Relaxed structures from a DFT study of P on Ge's site at the 90° Shockley partial in Ge (Fd-3m)

They can include metastable forms and reference structures, such as a clean host or a free molecule. Learned potentials proposed many of the starting structures, and made any amorphous part.

The defect in the dipole's cell (Ge575P, charge -1), relaxed in r2SCAN:
576
Lattice="19.6782 -19.7375 0.0104 21.9969 19.7375 -0.0297 0 0 16.0607" pbc="T T T"
Ge 20.508 -16.856 0.019
Ge 22.789 -16.02 0.016
Ge 15.736 -13.566 0.021
Ge 22.695 -13.562 0.014
Ge 18.053 -12.737 0.02
Ge 24.974 -12.697 0.011
Ge 11.009 -10.296 0.017
Ge 18.021 -10.27 0.015
Ge 24.944 -10.255 0.009
Ge 20.343 -9.451 0.013
Ge 20.371 -6.989 0.012
Ge 27.263 -7.001 0.006
Ge 15.728 -6.156 0.006
Ge 22.696 -6.164 0.011
Ge 29.568 -6.199 0.033
Ge 8.613 -6.143 0.005
Ge 29.623 -3.759 0.025
Ge 15.831 -3.686 0.005
Ge 22.818 -3.704 0
Ge 3.824 -2.878 0.015
Ge 18.204 -2.877 0.007
Ge 25.157 -2.877 -0.006
Ge 18.524 -0.425 0.009
Ge 1.128 0.415 0.032
Ge 20.856 0.42 -0.009
Ge 35.528 2.821 0.011
Ge 7.674 2.918 -0.007
Ge 21.155 2.871 -0.004
Ge 14.36 3.02 0.013
Ge 30.628 3.579 0.044
Ge 23.501 3.702 -0.003
Ge 37.83 3.706 0.004
Ge 16.663 3.764 0
Ge 30.654 6.083 0.013
Ge 16.724 6.2 0.004
Ge 23.614 6.163 -0.006
Ge 33.001 6.935 -0.004
Ge 19.029 7.005 -0.004
Ge 25.956 6.972 -0.002
Ge 25.986 9.443 -0.007
Ge 19.049 9.453 -0.001
Ge 14.459 10.252 0.022
Ge 21.352 10.281 -0.01
Ge 28.317 10.262 0.005
Ge 21.315 12.738 -0.013
Ge 28.29 12.74 -0.012
Ge 16.722 13.508 -0.017
Ge 23.619 13.563 -0.016
Ge 23.518 16.024 -0.017
Ge 18.879 16.836 -0.021
Ge 3.494 -0.414 0.079
Ge 7.95 0.451 0.067
Ge 14.438 12.682 0.065
Ge 31.922 -2.981 0.167
Ge 13.928 0.642 0.271
Ge 32.482 -0.64 0.696
Ge 11.606 0.649 1.298
Ge 34.793 -0.628 1.731
Ge 11.044 3.001 1.836
Ge 12.196 -6.08 1.946
Ge 12.235 -3.577 1.869
Ge 24.34 0.407 1.942
Ge 8.716 7.064 1.938
Ge 17.049 -16.856 2.028
Ge 19.342 -16.017 2.028
Ge 19.234 -13.559 2.024
Ge 26.125 -13.529 2.002
Ge 14.508 -12.79 2.027
Ge 21.536 -12.735 2.02
Ge 14.504 -10.294 2.014
Ge 21.5 -10.278 2.017
Ge 28.376 -10.252 1.986
Ge 16.841 -9.46 2.025
Ge 30.688 -9.497 2.005
Ge 9.84 -9.436 2.026
Ge 23.802 -9.444 2.018
Ge 30.684 -7.079 2.019
Ge 16.875 -6.98 2.024
Ge 23.827 -6.994 2.017
Ge 9.844 -6.928 2.008
Ge 19.22 -6.167 2.022
Ge 26.135 -6.174 2.012
Ge 5.027 -3.688 2.028
Ge 19.335 -3.701 2.02
Ge 26.233 -3.723 2.012
Ge 35.217 -3.018 2.013
Ge 21.686 -2.874 2.009
Ge 28.539 -2.913 2.042
Ge 7.349 -2.828 2.039
Ge 14.677 -2.812 1.994
Ge 28.808 -0.456 1.971
Ge 21.97 -0.419 1.99
Ge 17.495 0.426 2.039
Ge 39.366 0.417 1.991
Ge 4.267 2.885 2.015
Ge 17.723 2.882 2.012
Ge 24.662 2.859 1.989
Ge 34.177 3.536 2.01
Ge 27.057 3.636 1.987
Ge 20.044 3.706 2.009
Ge 6.511 3.767 1.98
Ge 13.271 3.903 1.992
Ge 27.135 6.121 1.992
Ge 34.167 6.057 1.998
Ge 20.15 6.162 2.003
Ge 13.298 6.309 2.005
Ge 29.494 6.92 2.038
Ge 15.61 7.034 2.012
Ge 22.469 6.994 2.002
Ge 29.51 9.425 2.008
Ge 15.612 9.461 2.025
Ge 22.501 9.456 2
Ge 17.904 10.281 2.005
Ge 24.823 10.277 1.999
Ge 17.866 12.724 2.005
Ge 24.796 12.745 1.995
Ge 20.152 13.556 1.997
Ge 27.115 13.58 1.997
Ge 20.04 16.006 1.987
Ge 22.321 16.846 1.988
Ge 22.015 19.308 2.002
Ge 32.971 -6.284 2.107
Ge 15.182 -0.382 2.082
Ge 4.67 0.435 2.085
Ge 31.72 2.763 2.117
Ge 32.956 -3.863 2.17
Ge 7.084 -0.356 2.191
Ge 31.095 0.36 2.424
Ge 11.748 -0.358 3.601
Ge 35.761 0.355 3.834
Ge 11.127 -2.763 3.907
Ge 38.173 -0.44 3.94
Ge 27.661 0.38 3.948
Ge 9.889 3.853 3.859
Ge 9.873 6.275 3.921
Ge 20.514 -16.852 4.035
Ge 22.793 -16.012 4.033
Ge 15.729 -13.584 4.027
Ge 22.69 -13.562 4.027
Ge 18.048 -12.751 4.03
Ge 24.977 -12.731 4.02
Ge 11.009 -10.303 4.027
Ge 18.02 -10.284 4.026
Ge 24.937 -10.288 4.019
Ge 20.341 -9.462 4.025
Ge 27.229 -9.47 4.001
Ge 13.336 -9.428 4.014
Ge 20.373 -7 4.023
Ge 27.231 -7.044 4.014
Ge 13.352 -6.924 3.985
Ge 29.539 -6.307 4.018
Ge 22.691 -6.168 4.022
Ge 8.679 -6.058 4.027
Ge 15.713 -6.128 4.03
Ge 29.572 -3.904 4.033
Ge 36.331 -3.774 4.046
Ge 22.8 -3.712 4.017
Ge 15.794 -3.647 4.034
Ge 8.668 -3.536 4.016
Ge 3.791 -2.886 4.026
Ge 18.192 -2.864 4.034
Ge 25.119 -2.884 4.013
Ge 3.474 -0.422 4.032
Ge 25.351 -0.43 3.987
Ge 1.147 0.424 4.011
Ge 20.877 0.414 4.035
Ge 28.172 2.808 4.032
Ge 35.494 2.826 3.987
Ge 14.297 2.916 3.977
Ge 21.17 2.869 4.011
Ge 7.624 3.014 4.013
Ge 16.609 3.715 4.014
Ge 23.518 3.695 4.002
Ge 37.815 3.685 3.998
Ge 16.702 6.167 4.017
Ge 23.626 6.162 4.002
Ge 33.002 6.927 4.016
Ge 19.011 6.986 4.009
Ge 25.972 6.969 4.001
Ge 12.16 7.071 4.014
Ge 19.037 9.437 4.008
Ge 12.153 9.489 4.023
Ge 26.005 9.452 3.999
Ge 14.466 10.242 4.042
Ge 21.34 10.272 4.008
Ge 28.341 10.291 4.01
Ge 21.305 12.728 4.005
Ge 28.337 12.787 3.997
Ge 16.718 13.522 4.024
Ge 23.608 13.553 4
Ge 23.493 16.011 3.997
Ge 18.896 16.848 4
Ge 18.505 -0.411 4.085
Ge 14.037 0.455 4.058
Ge 30.651 6.079 4.077
Ge 14.45 12.663 4.079
Ge 31.798 -3.002 4.187
Ge 30.611 3.576 4.155
Ge 8.052 0.625 4.296
Ge 31.241 -0.65 4.726
Ge 10.364 0.638 5.335
Ge 28.922 -0.645 5.757
Ge 39.349 0.41 5.946
Ge 10.925 2.98 5.866
Ge 17.021 -16.863 6.04
Ge 19.324 -16.029 6.042
Ge 19.224 -13.568 6.041
Ge 26.123 -13.514 6.041
Ge 14.555 -12.742 6.037
Ge 21.529 -12.744 6.038
Ge 14.527 -10.264 6.019
Ge 21.49 -10.288 6.035
Ge 28.383 -10.262 6.002
Ge 23.793 -9.461 6.026
Ge 30.682 -9.463 6.039
Ge 9.838 -9.443 6.037
Ge 16.86 -9.447 6.032
Ge 16.888 -6.977 6.026
Ge 23.811 -7.013 6.029
Ge 30.681 -7.044 6.044
Ge 9.844 -6.937 6.029
Ge 19.23 -6.167 6.03
Ge 26.116 -6.207 6.02
Ge 12.192 -6.088 6.008
Ge 26.18 -3.772 6.025
Ge 5.012 -3.709 6.02
Ge 19.348 -3.707 6.03
Ge 12.22 -3.586 5.977
Ge 28.478 -3.019 6.021
Ge 21.698 -2.875 6.033
Ge 35.169 -2.919 6.032
Ge 7.315 -2.824 6.013
Ge 34.897 -0.454 5.958
Ge 21.989 -0.424 6.037
Ge 24.321 0.421 6.018
Ge 4.272 2.896 6.029
Ge 17.707 2.873 6.023
Ge 24.642 2.872 6.02
Ge 13.233 3.748 5.996
Ge 20.039 3.698 6.014
Ge 27.017 3.672 6.025
Ge 34.321 3.665 6.033
Ge 6.522 3.79 6.042
Ge 27.12 6.145 6.022
Ge 34.233 6.142 6.02
Ge 13.267 6.194 6.009
Ge 20.146 6.159 6.014
Ge 8.731 7.044 5.957
Ge 15.576 6.988 6.027
Ge 22.47 6.983 6.011
Ge 15.595 9.427 6.044
Ge 22.501 9.446 6.01
Ge 29.5 9.449 6.025
Ge 17.895 10.248 6.019
Ge 24.823 10.264 6.008
Ge 17.869 12.69 6.015
Ge 24.791 12.731 6.003
Ge 20.147 13.556 6.012
Ge 27.107 13.562 6.003
Ge 20.046 16.014 6.014
Ge 22.329 16.851 6.009
Ge 22.036 19.318 5.983
Ge 32.977 -6.268 6.091
Ge 32.954 -3.847 6.142
Ge 14.632 -2.813 6.066
Ge 6.804 -0.386 6.124
Ge 4.501 0.43 6.065
Ge 17.322 0.43 6.093
Ge 31.997 2.802 6.142
Ge 29.471 6.96 6.053
Ge 14.896 -0.345 6.196
Ge 32.622 0.392 6.439
Ge 10.226 -0.389 7.611
Ge 10.849 -2.8 7.911
Ge 27.952 0.323 7.867
Ge 36.041 0.385 7.93
Ge 9.891 3.841 7.908
Ge 20.508 -16.856 8.049
Ge 22.789 -16.02 8.046
Ge 22.695 -13.562 8.044
Ge 24.974 -12.696 8.04
Ge 11.01 -10.295 8.047
Ge 18.021 -10.269 8.046
Ge 24.944 -10.255 8.037
Ge 13.345 -9.452 8.029
Ge 20.343 -9.451 8.044
Ge 27.245 -9.439 8.01
Ge 13.375 -6.964 8.001
Ge 20.371 -6.988 8.043
Ge 27.262 -7 8.025
Ge 15.728 -6.156 8.036
Ge 22.696 -6.164 8.039
Ge 29.568 -6.198 8.042
Ge 8.613 -6.143 8.035
Ge 36.304 -3.795 8.024
Ge 8.525 -3.666 8.022
Ge 15.831 -3.686 8.034
Ge 22.816 -3.704 8.048
Ge 3.824 -2.878 8.045
Ge 18.204 -2.877 8.035
Ge 25.154 -2.875 8.037
Ge 18.523 -0.426 8.038
Ge 25.523 -0.432 7.965
Ge 38.342 -0.435 7.99
Ge 20.855 0.42 8.019
Ge 28.221 2.8 7.998
Ge 35.529 2.822 8.042
Ge 7.674 2.918 8.024
Ge 21.155 2.871 8.026
Ge 14.36 3.02 8.043
Ge 23.501 3.702 8.025
Ge 37.831 3.707 8.035
Ge 16.663 3.764 8.03
Ge 30.655 6.086 8.046
Ge 16.724 6.2 8.034
Ge 23.614 6.163 8.024
Ge 9.866 6.263 7.965
Ge 33.002 6.936 8.026
Ge 12.161 7.047 8.013
Ge 19.029 7.005 8.025
Ge 25.956 6.973 8.027
Ge 25.986 9.443 8.021
Ge 12.154 9.472 8.026
Ge 19.049 9.452 8.028
Ge 21.352 10.281 8.019
Ge 28.317 10.262 8.035
Ge 21.315 12.738 8.017
Ge 28.29 12.74 8.017
Ge 16.721 13.509 8.016
Ge 23.619 13.563 8.014
Ge 23.518 16.024 8.014
Ge 18.88 16.836 8.022
Ge 15.737 -13.565 8.051
Ge 18.054 -12.736 8.051
Ge 29.622 -3.759 8.071
Ge 3.494 -0.414 8.11
Ge 1.128 0.414 8.062
Ge 7.949 0.451 8.097
Ge 30.628 3.583 8.078
Ge 14.459 10.251 8.054
Ge 14.438 12.681 8.082
Ge 31.92 -2.974 8.179
Ge 13.927 0.642 8.3
Ge 32.486 -0.635 8.714
Ge 11.606 0.648 9.328
Ge 34.791 -0.622 9.76
Ge 12.234 -3.577 9.899
Ge 11.044 3 9.867
Ge 26.126 -13.526 10.032
Ge 14.505 -10.294 10.044
Ge 21.5 -10.279 10.047
Ge 28.375 -10.249 10.013
Ge 30.68 -9.479 10.049
Ge 23.803 -9.446 10.047
Ge 23.819 -6.997 10.046
Ge 30.684 -7.049 10.037
Ge 9.844 -6.927 10.039
Ge 26.129 -6.184 10.032
Ge 12.196 -6.08 9.976
Ge 21.672 -2.872 10.043
Ge 14.676 -2.813 10.022
Ge 28.822 -0.454 10.023
Ge 21.965 -0.418 10.02
Ge 24.335 0.411 9.968
Ge 39.369 0.419 10.022
Ge 4.268 2.887 10.045
Ge 17.723 2.881 10.042
Ge 24.659 2.862 10.02
Ge 34.182 3.54 10.041
Ge 27.053 3.646 10.019
Ge 20.044 3.706 10.038
Ge 6.512 3.769 10.011
Ge 13.273 3.899 10.024
Ge 27.133 6.128 10.023
Ge 34.168 6.06 10.028
Ge 20.151 6.162 10.033
Ge 13.3 6.304 10.039
Ge 15.611 7.033 10.043
Ge 22.469 6.994 10.031
Ge 8.717 7.066 9.969
Ge 29.51 9.428 10.039
Ge 22.502 9.456 10.03
Ge 17.906 10.279 10.036
Ge 24.823 10.278 10.028
Ge 17.868 12.721 10.034
Ge 24.796 12.745 10.025
Ge 20.153 13.556 10.028
Ge 27.116 13.58 10.027
Ge 20.047 16.006 10.022
Ge 22.326 16.847 10.021
Ge 22.017 19.309 10.034
Ge 17.051 -16.855 10.059
Ge 19.344 -16.016 10.059
Ge 19.235 -13.559 10.055
Ge 14.509 -12.788 10.058
Ge 21.537 -12.735 10.05
Ge 16.841 -9.459 10.056
Ge 9.84 -9.436 10.056
Ge 16.874 -6.98 10.054
Ge 32.98 -6.292 10.132
Ge 19.218 -6.167 10.052
Ge 5.029 -3.688 10.058
Ge 19.325 -3.701 10.052
Ge 26.229 -3.739 10.062
Ge 35.198 -3.012 10.058
Ge 28.55 -2.929 10.108
Ge 7.351 -2.828 10.069
Ge 15.182 -0.384 10.111
Ge 4.671 0.436 10.115
Ge 17.494 0.426 10.068
Ge 31.725 2.771 10.149
Ge 29.494 6.923 10.068
Ge 15.614 9.46 10.055
Ge 32.93 -3.874 10.183
Ge 7.084 -0.356 10.221
Ge 31.109 0.365 10.449
Ge 11.748 -0.359 11.632
Ge 11.128 -2.764 11.937
Ge 35.762 0.358 11.864
Ge 9.889 3.853 11.89
Ge 24.947 -10.272 12.05
Ge 27.248 -9.454 12.032
Ge 13.335 -9.428 12.045
Ge 27.225 -7.017 12.044
Ge 13.351 -6.924 12.015
Ge 22.787 -3.713 12.046
Ge 8.669 -3.536 12.046
Ge 25.104 -2.881 12.043
Ge 25.34 -0.426 12.015
Ge 38.174 -0.438 11.97
Ge 1.15 0.427 12.042
Ge 27.647 0.393 11.973
Ge 35.496 2.829 12.018
Ge 14.299 2.911 12.007
Ge 21.168 2.871 12.041
Ge 7.625 3.015 12.044
Ge 16.61 3.714 12.045
Ge 23.515 3.699 12.031
Ge 37.817 3.686 12.029
Ge 16.704 6.166 12.047
Ge 23.625 6.165 12.032
Ge 9.874 6.276 11.951
Ge 33.002 6.927 12.046
Ge 19.013 6.985 12.039
Ge 25.97 6.977 12.03
Ge 12.16 7.072 12.044
Ge 19.04 9.435 12.038
Ge 26.004 9.457 12.029
Ge 21.342 10.271 12.039
Ge 28.341 10.293 12.041
Ge 21.307 12.728 12.035
Ge 28.338 12.789 12.028
Ge 23.609 13.553 12.031
Ge 23.499 16.011 12.027
Ge 18.895 16.849 12.029
Ge 20.518 -16.848 12.065
Ge 22.797 -16.007 12.064
Ge 15.729 -13.583 12.058
Ge 22.696 -13.554 12.058
Ge 18.049 -12.75 12.061
Ge 24.985 -12.719 12.051
Ge 11.008 -10.302 12.058
Ge 18.02 -10.284 12.057
Ge 20.341 -9.463 12.055
Ge 20.369 -7.001 12.053
Ge 29.544 -6.264 12.055
Ge 22.687 -6.169 12.053
Ge 8.68 -6.058 12.057
Ge 15.711 -6.129 12.061
P 29.567 -3.892 12.07
Ge 36.33 -3.776 12.075
Ge 15.789 -3.647 12.065
Ge 3.795 -2.885 12.057
Ge 18.183 -2.863 12.064
Ge 3.476 -0.421 12.063
Ge 18.502 -0.411 12.115
Ge 20.873 0.417 12.065
Ge 14.039 0.451 12.089
Ge 28.169 2.818 12.06
Ge 30.65 6.082 12.107
Ge 12.155 9.491 12.053
Ge 14.469 10.24 12.072
Ge 14.454 12.661 12.109
Ge 16.722 13.52 12.053
Ge 31.758 -3.014 12.213
Ge 30.61 3.579 12.186
Ge 8.053 0.626 12.326
Ge 31.223 -0.644 12.752
Ge 10.364 0.638 13.365
Ge 28.915 -0.634 13.769
Ge 10.925 2.979 13.896
Ge 14.525 -10.266 14.049
Ge 28.383 -10.259 14.036
Ge 12.191 -6.088 14.039
Ge 26.18 -3.787 14.032
Ge 12.219 -3.586 14.009
Ge 28.492 -3.024 14.017
Ge 35.151 -2.919 14.047
Ge 7.316 -2.824 14.044
Ge 34.896 -0.454 13.985
Ge 24.314 0.425 14.047
Ge 39.35 0.412 13.976
Ge 24.639 2.876 14.048
Ge 13.235 3.744 14.025
Ge 20.038 3.698 14.046
Ge 27.011 3.683 14.05
Ge 13.269 6.189 14.035
Ge 20.146 6.159 14.046
Ge 27.117 6.153 14.049
Ge 8.732 7.045 13.986
Ge 22.47 6.984 14.043
Ge 22.501 9.446 14.042
Ge 17.898 10.246 14.048
Ge 24.823 10.265 14.04
Ge 17.871 12.687 14.046
Ge 24.791 12.732 14.035
Ge 20.148 13.556 14.041
Ge 27.108 13.563 14.034
Ge 20.051 16.014 14.039
Ge 22.333 16.852 14.036
Ge 22.037 19.319 14.012
Ge 17.023 -16.862 14.071
Ge 19.325 -16.028 14.072
Ge 19.225 -13.568 14.071
Ge 26.123 -13.511 14.072
Ge 14.553 -12.745 14.067
Ge 21.53 -12.744 14.068
Ge 21.491 -10.288 14.065
Ge 23.794 -9.462 14.058
Ge 30.676 -9.45 14.058
Ge 9.838 -9.443 14.067
Ge 16.858 -9.448 14.063
Ge 16.886 -6.978 14.057
Ge 23.804 -7.016 14.061
Ge 30.684 -7.021 14.092
Ge 9.844 -6.937 14.06
Ge 32.988 -6.274 14.125
Ge 19.228 -6.168 14.061
Ge 26.111 -6.218 14.061
Ge 5.014 -3.709 14.051
Ge 19.339 -3.707 14.059
Ge 21.685 -2.874 14.06
Ge 14.631 -2.814 14.099
Ge 21.983 -0.423 14.065
Ge 4.502 0.431 14.096
Ge 17.322 0.43 14.125
Ge 4.273 2.898 14.059
Ge 17.707 2.873 14.055
Ge 34.318 3.66 14.063
Ge 6.522 3.792 14.072
Ge 34.229 6.138 14.05
Ge 15.577 6.988 14.056
Ge 29.47 6.962 14.083
Ge 15.597 9.427 14.075
Ge 29.5 9.45 14.055
Ge 32.931 -3.857 14.182
Ge 6.805 -0.386 14.154
Ge 14.896 -0.346 14.228
Ge 31.994 2.79 14.167
Ge 32.62 0.374 14.476
Ge 10.227 -0.389 15.642
Ge 10.848 -2.8 15.943
Ge 27.941 0.332 15.895
Ge 9.891 3.841 15.937
Ge 27.245 -9.439 16.045
Ge 13.375 -6.964 16.032
Ge 36.304 -3.796 16.037
Ge 25.517 -0.433 15.99
Ge 38.34 -0.434 16.018
Ge 36.038 0.383 15.962
Ge 28.218 2.805 16.01
Ge 9.866 6.263 15.995
Ge 12.161 7.045 16.032
Ge 12.156 9.469 16.042
Ge 13.345 -9.453 16.06
Ge 8.525 -3.666 16.054
